Relaxed surfaces of ThSc11N12 (C2/m)

Miller indices refer to the conventional cell with roughly a = 9.2 Å, b = 9.2 Å, c = 7.2 Å, beta = 108.4°. A slab's termination, or an adsorbate's site, needn't be the most stable one. Unless it was free, the lattice is the bulk crystal's, which may come from another functional.

A (001) slab with N4Sc3Th beyond the crystal's formula (N28Sc25Th3), relaxed in r2SCAN:
56
Lattice="6.4755 0 0 0.0086 6.4755 0 0 0 29.3534" pbc="T T F"
Th 0.005 0.005 7.572
N 1.66 1.658 7.914
N 4.83 1.657 7.922
N 1.663 4.828 7.922
N 4.833 4.827 7.906
Sc 3.243 0.004 8.041
Sc 0.009 3.243 8.041
Sc 3.247 3.243 8.001
N 0.009 0.009 10.052
N 3.238 0.009 10.121
N 0.013 3.238 10.121
N 3.242 3.238 10.133
Sc 1.625 1.622 10.153
Sc 4.864 1.623 10.176
Sc 1.629 4.862 10.176
Sc 4.869 4.863 10.158
N 4.872 4.866 12.292
Sc 0.034 0.034 12.364
Sc 3.212 0.035 12.374
N 1.623 1.621 12.358
N 4.866 1.621 12.381
Sc 0.039 3.212 12.374
Sc 3.217 3.213 12.362
N 1.628 4.863 12.381
N 0.065 0.065 14.669
N 3.18 0.066 14.677
Sc 1.625 1.623 14.677
Sc 4.863 1.623 14.677
N 0.07 3.18 14.677
N 3.185 3.181 14.684
Sc 1.629 4.86 14.677
Th 4.867 4.86 14.677
Sc 0.032 0.032 16.991
Sc 3.211 0.033 16.98
N 1.626 1.624 16.995
N 4.86 1.624 16.972
Sc 0.037 3.211 16.98
Sc 3.216 3.212 16.99
N 1.63 4.857 16.972
N 4.861 4.855 17.062
N 0.007 0.007 19.22
N 3.237 0.007 19.232
Sc 1.625 1.623 19.2
Sc 4.861 1.622 19.177
N 0.012 3.236 19.232
Sc 1.629 4.859 19.177
Sc 4.865 4.858 19.195
N 3.241 3.236 19.301
Sc 3.241 0.003 21.313
Sc 0.007 3.241 21.313
Sc 0.003 0.003 21.352
N 1.59 1.587 21.439
N 4.895 1.588 21.432
N 1.595 4.893 21.432
N 4.9 4.894 21.447
Th 3.245 3.241 21.782

A (001) slab with N6Sc6Th2 beyond the crystal's formula (N54Sc50Th6), relaxed in r2SCAN:
110
Lattice="6.4755 0 0 -0.0171 12.951 0 0 0 29.3534" pbc="T T F"
Th 0.008 6.494 7.606
Th 6.456 12.929 7.581
N 1.669 1.667 7.924
N 4.835 1.67 7.894
N 1.651 4.834 7.891
N 1.63 8.108 7.91
N 4.814 8.113 7.891
N 1.643 11.287 7.911
N 4.806 11.287 7.922
Sc 0.096 3.171 8.03
Sc 3.209 3.166 7.982
Sc 3.177 6.579 8.027
Sc 3.227 9.735 8.008
Sc 6.454 9.719 8.044
Sc 3.228 12.921 8.046
N 6.462 6.457 10.027
N -0.005 12.943 10.044
N 0.012 3.243 10.106
N 3.247 3.247 10.111
Sc 1.627 4.852 10.147
N 3.229 6.47 10.106
N -0.009 9.711 10.122
N 3.22 9.712 10.133
N 3.222 12.941 10.121
Sc 1.63 1.596 10.197
Sc 4.867 1.62 10.154
Sc 4.852 4.848 10.249
Sc 1.601 8.105 10.197
Sc 4.842 8.09 10.167
Sc 1.604 11.326 10.163
Sc 4.845 11.328 10.188
N 4.867 1.611 12.286
N 4.853 8.083 12.291
N 1.623 1.614 12.379
Sc 0.042 3.258 12.38
Sc 3.205 3.258 12.375
N 1.616 4.855 12.354
N 4.856 4.853 12.374
Sc 0.03 6.445 12.377
Sc 3.194 6.448 12.382
N 1.608 8.086 12.381
Sc 0.016 9.739 12.381
Sc 3.197 9.739 12.371
N 1.605 11.33 12.359
N 4.848 11.33 12.382
Sc 0.015 12.917 12.372
Sc 3.199 12.915 12.38
Sc 1.623 1.615 14.677
Th 4.861 1.616 14.675
N 0.064 3.296 14.675
N 3.176 3.296 14.681
Sc 1.616 4.853 14.677
Sc 4.854 4.853 14.677
N 0.056 6.41 14.672
N 3.169 6.409 14.678
Sc 1.609 8.091 14.676
Th 4.847 8.09 14.678
N 0.051 9.772 14.678
N 3.166 9.772 14.685
Sc 1.608 11.328 14.677
Sc 4.845 11.328 14.677
N 0.049 12.885 14.668
N 3.164 12.884 14.676
N 1.625 1.62 16.972
Sc 0.038 3.257 16.972
Sc 3.203 3.261 16.977
N 1.617 4.851 16.999
N 4.852 4.853 16.98
Sc 0.027 6.447 16.979
Sc 3.191 6.448 16.973
N 1.61 8.092 16.975
Sc 0.016 9.742 16.974
Sc 3.2 9.74 16.982
N 1.61 11.327 16.994
N 4.843 11.327 16.972
Sc 0.018 12.918 16.982
Sc 3.199 12.917 16.972
N 4.855 1.623 17.062
N 4.841 8.095 17.067
Sc 4.856 4.858 19.104
Sc 1.632 1.601 19.157
Sc 4.866 1.616 19.187
N 0.003 3.235 19.248
Sc 1.605 4.854 19.206
N 3.221 6.462 19.248
N 6.461 6.459 19.242
Sc 1.602 8.109 19.157
Sc 4.841 8.086 19.2
N -0.006 9.716 19.232
Sc 1.611 11.331 19.19
Sc 4.846 11.329 19.166
N -0.004 12.945 19.22
N 3.224 12.946 19.232
N 3.246 3.249 19.326
N 3.22 9.714 19.31
Sc 0.056 3.126 21.327
Sc 3.136 6.535 21.323
Sc -0.013 9.736 21.308
Sc -0.012 12.922 21.346
Sc 3.237 12.938 21.309
N 1.603 1.598 21.443
Sc 0.024 6.54 21.371
N 1.564 8.039 21.429
N 1.572 11.369 21.443
N 4.885 11.37 21.432
N 4.894 1.592 21.463
N 1.582 4.872 21.463
N 4.873 8.036 21.46
Th 3.224 3.211 21.748
Th 3.235 9.727 21.772
